Relaxed surfaces of ScTi4C4O (I4/m)

Miller indices refer to the conventional cell with roughly a = 6.9 Å, c = 4.4 Å. A slab's termination, or an adsorbate's site, needn't be the most stable one. Unless it was free, the lattice is the bulk crystal's, which may come from another functional.

A (130) slab (20 C, 5 O, 5 Sc and 20 Ti atoms), relaxed in r2SCAN:
50
Lattice="4.3075 0 0 2.1538 11.0032 0 0 0 23.849" pbc="T T F"
C 4.308 0.083 7.534
C 2.154 2.202 7.512
C 2.154 6.527 7.541
Sc 2.154 8.799 7.479
O 4.308 8.796 7.483
C 4.308 4.396 7.564
Ti 4.308 6.487 7.633
Ti 2.154 0.102 7.652
Ti 4.308 2.225 7.657
Ti 2.154 4.382 7.677
O 4.308 2.221 9.69
Ti 2.154 6.624 9.676
C 4.308 6.6 9.667
C 2.154 8.798 9.714
Ti 2.154 10.9 9.71
C 4.308 10.967 9.697
Sc 2.154 2.211 9.778
C 2.154 4.439 9.757
Ti 4.308 4.469 9.788
Ti 4.308 8.779 9.771
Ti 2.154 0.011 11.836
C 0 0.002 11.855
Ti 2.154 4.33 11.939
C 4.308 4.366 11.945
O 2.154 6.602 11.925
Sc 4.308 6.602 11.925
C 4.308 8.838 11.904
Ti 2.154 8.874 11.91
C 2.154 2.199 11.994
Ti 4.308 2.19 12.013
Ti 2.154 2.304 14.139
C 2.154 4.405 14.135
Ti 4.308 4.425 14.078
Ti 4.308 8.735 14.061
C 2.154 8.764 14.092
Sc 2.154 10.992 14.071
C 4.308 2.237 14.152
Ti 2.154 6.58 14.173
C 4.308 6.604 14.182
O 4.308 10.983 14.159
Ti 4.308 2.098 16.197
Ti 4.308 6.717 16.216
Ti 2.154 8.822 16.172
Ti 4.308 10.978 16.193
C 2.154 2.117 16.315
C 2.154 6.677 16.308
C 4.308 8.808 16.285
C 2.154 11.002 16.337
Sc 2.154 4.405 16.37
O 4.308 4.408 16.366

A (001) slab (20 C, 5 O, 5 Sc and 20 Ti atoms), relaxed in r2SCAN:
50
Lattice="6.959 0 0 0 6.959 0 0 0 23.515" pbc="T T F"
Sc 0 0 7.406
C 2.16 0.696 7.443
C 6.263 2.16 7.443
C 0.696 4.799 7.443
C 4.799 6.263 7.443
O 3.48 3.48 7.45
Ti 4.174 1.347 7.56
Ti 1.347 2.785 7.56
Ti 5.612 4.174 7.56
Ti 2.785 5.612 7.56
O 0 0 9.569
Ti 2.129 0.727 9.615
C 4.197 1.35 9.588
Ti 6.232 2.129 9.615
C 1.35 2.762 9.588
Sc 3.48 3.48 9.634
C 5.609 4.197 9.588
Ti 0.727 4.83 9.615
C 2.762 5.609 9.588
Ti 4.83 6.232 9.615
Sc 0 0 11.758
C 2.132 0.713 11.758
Ti 4.208 1.319 11.758
C 6.246 2.132 11.758
Ti 1.319 2.751 11.758
O 3.48 3.48 11.758
Ti 5.64 4.208 11.758
C 0.713 4.827 11.758
Ti 2.751 5.64 11.758
C 4.827 6.246 11.758
O 0 0 13.946
Ti 2.129 0.727 13.9
C 4.197 1.35 13.927
Ti 6.232 2.129 13.9
C 1.35 2.762 13.927
Sc 3.48 3.48 13.881
C 5.609 4.197 13.927
Ti 0.727 4.83 13.9
C 2.762 5.609 13.927
Ti 4.83 6.232 13.9
Ti 4.174 1.347 15.955
Ti 1.347 2.785 15.955
Ti 5.612 4.174 15.955
Ti 2.785 5.612 15.955
Sc 0 0 16.109
C 2.16 0.696 16.072
C 6.263 2.16 16.072
O 3.48 3.48 16.065
C 0.696 4.799 16.072
C 4.799 6.263 16.072
